Relaxed structures from a DFT study of the reaction Ti(N(CH3)2)4* → Ti(N(CH3)2)3* + N(CH3)2* on Si-terminated C54-TiSi2(111) precovered with 8.8 Cl per nm²

They can include metastable forms and reference structures, such as a clean host or a free molecule. Learned potentials proposed many of the starting structures, and made any amorphous part.

A slab (Cl16Si64Ti32), relaxed in rev-vdW-DF2 with the first 40 atoms held:
112
Lattice="13.9682 0 0 -5.9337 13.0041 0 0 0 27.5" pbc="T T F"
Si 10.981 0.555 6
Si 1.509 2.181 6
Si 6.006 3.806 6
Si 10.502 5.432 6
Si 1.03 7.057 6
Si 5.526 8.683 6
Si -3.946 10.308 6
Si 0.551 11.934 6
Si 8.08 1.548 6.934
Si -1.392 3.174 6.934
Si 3.104 4.799 6.934
Si 7.601 6.425 6.934
Si -1.871 8.05 6.934
Si 2.625 9.676 6.934
Si 7.122 11.301 6.934
Si -2.35 12.927 6.934
Ti 13.449 0.798 7.256
Ti 3.977 2.423 7.256
Ti 8.473 4.049 7.256
Ti -0.999 5.674 7.256
Ti 3.498 7.3 7.256
Ti 7.994 8.925 7.256
Ti -1.478 10.551 7.256
Ti 3.019 12.176 7.256
Ti 6.051 0.165 8.19
Ti 10.548 1.791 8.19
Ti 1.076 3.416 8.19
Ti 5.572 5.042 8.19
Ti 10.068 6.667 8.19
Ti 0.597 8.293 8.19
Ti 5.093 9.918 8.19
Ti -4.379 11.544 8.19
Si 1.948 1.04 8.512
Si 6.445 2.666 8.512
Si 10.941 4.291 8.512
Si 1.469 5.917 8.512
Si 5.965 7.542 8.512
Si -3.506 9.168 8.512
Si 0.99 10.793 8.512
Si 5.486 12.419 8.512
Si 12.998 2.089 9.449
Si 3.523 3.715 9.422
Si 8.032 5.336 9.434
Si -1.424 6.986 9.448
Si 3.039 8.576 9.443
Si 7.546 10.22 9.432
Si 8.475 0.438 9.461
Si -1.954 11.841 9.457
Si 8.823 2.943 9.717
Si -0.631 4.584 9.737
Si 3.873 6.193 9.708
Si 8.355 7.823 9.704
Si -1.143 9.437 9.709
Si 3.372 11.037 9.676
Si 7.888 12.684 9.701
Si 4.343 1.284 9.753
Si 0.398 11.98 10.462
Si 10.869 0.632 10.552
Si 1.55 2.284 10.611
Si 5.941 3.89 10.582
Si 10.654 5.552 10.608
Si 0.96 7.13 10.553
Si -4.027 10.415 10.619
Si 5.535 8.764 10.763
Ti -3.163 8.027 11.048
Ti 5.849 11.31 11.04
Ti 1.892 4.828 11.054
Ti 6.362 6.373 11.11
Ti 1.337 9.605 11.106
Ti 6.71 1.464 11.176
Ti 11.347 3.08 11.221
Ti -3.579 12.904 11.192
Ti 13.221 0.89 11.868
Ti 3.837 2.513 11.91
Si 8.779 6.435 11.929
Ti 3.369 7.34 11.945
Ti 7.966 9.046 11.902
Ti -1.611 10.625 11.928
Ti 2.948 12.204 11.851
Si 9.165 1.644 12.02
Ti 8.234 3.968 12.037
Si 3.783 9.877 12.014
Si -0.06 3.323 12.083
Si 4.414 4.957 12.148
Ti -1.04 5.701 12.067
Si 8.249 11.551 12.122
Si -0.763 8.25 12.242
Si 4.487 0.123 12.809
Si 0.624 11.92 12.753
Si 10.453 4.609 13.059
Si 1.135 7.048 13.129
Si 6.007 3.321 13.164
Si -3.783 10.864 13.225
Si 5.008 12.624 13.225
Si 1.416 1.158 13.282
Cl 9.613 7.942 13.397
Si 6.148 7.135 13.542
Cl 11.733 1.823 13.568
Cl 2.733 2.752 14.089
Cl 0.033 4.268 14.052
Cl 6.692 9.231 14.063
Cl -1.105 9.46 14.157
Cl -2.458 5.918 14.36
Cl 4.121 7.415 14.37
Cl 9.132 3.662 14.55
Cl 4.415 0.023 14.938
Cl 0.681 0.627 15.18
Cl 5.954 2.993 15.234
Cl 7.041 6.276 15.219
Cl 5.296 12.107 15.222
Cl 1.046 7.126 15.256
Cl -4.04 10.587 15.289
